Relaxed point defects in Ca3PbO (P63/mmc)

Each is one defect in a periodic cell, named by the atoms that it adds and removes. Nearby atoms may have rearranged, and its site needn't be the most stable one. Unless it was free, the lattice is the bulk crystal's, which may come from another functional.

One interstitial H atom (Ca36HO12Pb12, charge +1), loosely relaxed in HSE06:
61
Lattice="0 0 11.4786 10.3119 5.9536 0 0 11.9071 0" pbc="T T T"
Ca 0.005 1.849 1.423
Pb 3.403 1.991 1.45
Ca 1.826 5.035 1.411
Ca 5.096 5.02 1.44
Ca 3.471 7.853 1.421
Pb 6.911 7.955 1.45
Ca 1.637 10.926 1.422
Ca 5.228 10.971 1.436
Ca 8.497 10.99 1.416
Ca 6.845 13.807 1.421
Pb 10.31 13.869 1.429
Ca 8.684 16.879 1.418
O 3.462 5.969 2.863
O -0.001 11.83 2.85
O 6.854 11.923 2.864
H 0.008 2.398 3.789
Pb 6.868 3.967 4.309
Ca 3.482 4.088 4.306
Ca 8.66 6.829 4.283
Ca 5.107 6.908 4.307
Ca 1.876 6.971 4.287
Pb 3.449 9.916 4.308
Ca 0 9.984 4.288
Ca 6.833 10.042 4.305
Ca 1.654 12.779 4.287
Ca 5.202 12.859 4.305
Ca 8.43 12.927 4.288
Pb 0.002 4.2 4.412
O 3.457 5.962 5.739
O 0.002 11.907 5.728
O 6.857 11.916 5.737
Pb 3.413 1.985 7.148
Pb 0.001 7.869 7.098
Pb 6.895 7.939 7.15
Ca 0.004 1.869 7.2
Ca 1.84 5.001 7.204
Ca 5.097 5.01 7.17
Ca 3.462 7.843 7.176
Ca 1.647 10.949 7.159
Ca 5.228 10.963 7.171
Ca 8.485 10.955 7.205
Ca 6.856 13.797 7.177
Ca 8.679 16.903 7.158
O 3.457 5.953 8.611
O 0.001 11.878 8.597
O 6.857 11.906 8.611
Ca 3.447 4.057 10.049
Ca 1.807 6.894 10.042
Ca 5.085 6.894 10.037
Ca 8.674 6.886 10.04
Pb 3.435 9.918 10.04
Ca 0.002 10.005 10.036
Ca 6.863 10.01 10.049
Ca 1.634 12.84 10.043
Ca 5.222 12.846 10.037
Ca 8.501 12.845 10.046
Pb 6.886 15.867 10.034
Pb 0.004 3.962 10.066
O 3.461 5.96 11.476
O 0.001 11.887 11.467
O 6.855 11.912 11.475

One interstitial H atom (Ca36HO12Pb12, atomic moments summing to 0.4 μB), loosely relaxed in HSE06:
61
Lattice="0 0 11.4786 10.3119 5.9536 0 0 11.9071 0" pbc="T T T"
Ca 0.001 1.888 1.423
Pb 3.432 1.983 1.41
H 6.873 3.983 1.388
Ca 1.811 5.013 1.418
Ca 5.098 4.999 1.421
Ca 8.669 5.006 1.429
Ca 3.446 7.838 1.418
Pb 0.007 7.944 1.419
Pb 6.881 7.945 1.419
Ca 1.637 10.962 1.423
Ca 5.246 10.968 1.418
Ca 8.516 10.971 1.419
Ca 6.877 13.812 1.42
O 0.014 0.008 2.866
O 3.433 5.958 2.86
O 6.877 11.895 2.862
Ca 1.641 0.949 4.293
Pb 0 3.968 4.295
Ca 3.432 4.068 4.292
Ca 1.795 6.901 4.285
Ca 5.067 6.902 4.295
Ca 8.679 6.901 4.293
Pb 3.438 9.925 4.295
Ca 0.004 10.022 4.295
Ca 6.872 10.011 4.289
Ca 5.239 12.848 4.291
Ca 8.508 12.846 4.295
Pb 6.87 3.968 4.41
O 0.011 0.007 5.726
O 3.427 5.96 5.723
O 6.875 11.895 5.724
Ca 0.011 1.893 7.161
Pb 3.441 1.989 7.162
Ca 1.8 5.018 7.159
Ca 5.071 5.014 7.156
Ca 8.685 5.015 7.159
Ca 3.43 7.846 7.158
Pb 6.87 7.937 7.154
Ca 1.646 10.971 7.161
Ca 5.245 10.957 7.159
Ca 8.511 10.953 7.158
Ca 6.876 13.791 7.155
Pb 10.307 13.891 7.155
O 0.011 0.007 8.596
O 3.429 5.96 8.595
O 6.876 11.897 8.595
Pb 6.878 3.973 9.927
Ca 1.64 0.948 10.031
Pb 0.001 3.968 10.035
Ca 3.429 4.067 10.027
Ca 1.796 6.903 10.032
Ca 5.064 6.906 10.021
Ca 8.681 6.903 10.028
Pb 3.438 9.925 10.036
Ca 0.006 10.023 10.028
Ca 6.874 10.01 10.028
Ca 5.237 12.845 10.029
Ca 8.51 12.841 10.022
O 0.01 0.006 11.459
O 3.434 5.959 11.459
O 6.878 11.895 11.458

One interstitial H atom (Ca36HO12Pb12, charge -1), loosely relaxed in HSE06:
61
Lattice="0 0 11.4786 10.3119 5.9536 0 0 11.9071 0" pbc="T T T"
Ca 1.823 5.003 1.415
Ca 5.116 4.985 1.414
Ca 3.456 7.833 1.418
Ca 10.3 7.833 1.426
Pb 0.011 7.93 1.418
Pb 6.876 7.949 1.421
Ca 1.621 10.956 1.426
Ca 5.248 10.983 1.415
Ca 8.51 10.981 1.417
Pb 3.428 13.883 1.412
Ca 6.878 13.855 1.415
H 6.893 15.87 1.434
Ca 8.637 16.89 1.427
O 0.005 0.004 2.866
O 3.431 5.96 2.86
O 6.877 11.907 2.858
Ca 1.632 0.943 4.299
Pb 0.006 3.969 4.292
Ca 3.455 4.067 4.292
Ca 1.798 6.9 4.288
Ca 5.078 6.879 4.292
Ca 8.665 6.881 4.302
Pb 3.438 9.922 4.293
Ca 6.873 10.023 4.284
Ca 5.245 12.866 4.292
Ca 8.499 12.866 4.292
Ca 10.291 15.973 4.301
Pb 6.88 15.877 4.457
O 0.003 0.002 5.731
O 3.436 5.956 5.723
O 6.875 11.908 5.723
Ca 0 1.888 7.164
Pb 3.416 1.973 7.152
Ca 1.811 5.011 7.154
Ca 5.106 4.994 7.154
Ca 8.654 4.996 7.168
Ca 3.446 7.839 7.156
Pb 0.021 7.928 7.159
Pb 6.876 7.965 7.158
Ca 1.635 10.962 7.164
Ca 5.246 10.97 7.155
Ca 8.513 10.973 7.156
Ca 6.878 13.83 7.156
O 0.005 0.003 8.599
O 3.438 5.956 8.59
O 6.876 11.907 8.592
Pb 6.872 15.872 9.862
Ca 1.634 0.944 10.035
Pb 0.004 3.972 10.036
Ca 3.456 4.068 10.021
Ca 1.8 6.899 10.023
Ca 5.08 6.879 10.024
Ca 8.667 6.883 10.028
Pb 3.441 9.922 10.036
Ca 6.874 10.023 10.029
Ca 5.246 12.869 10.019
Ca 8.499 12.868 10.022
Ca 10.293 15.975 10.029
O 0.005 0.004 11.462
O 3.43 5.96 11.455
O 6.876 11.908 11.457
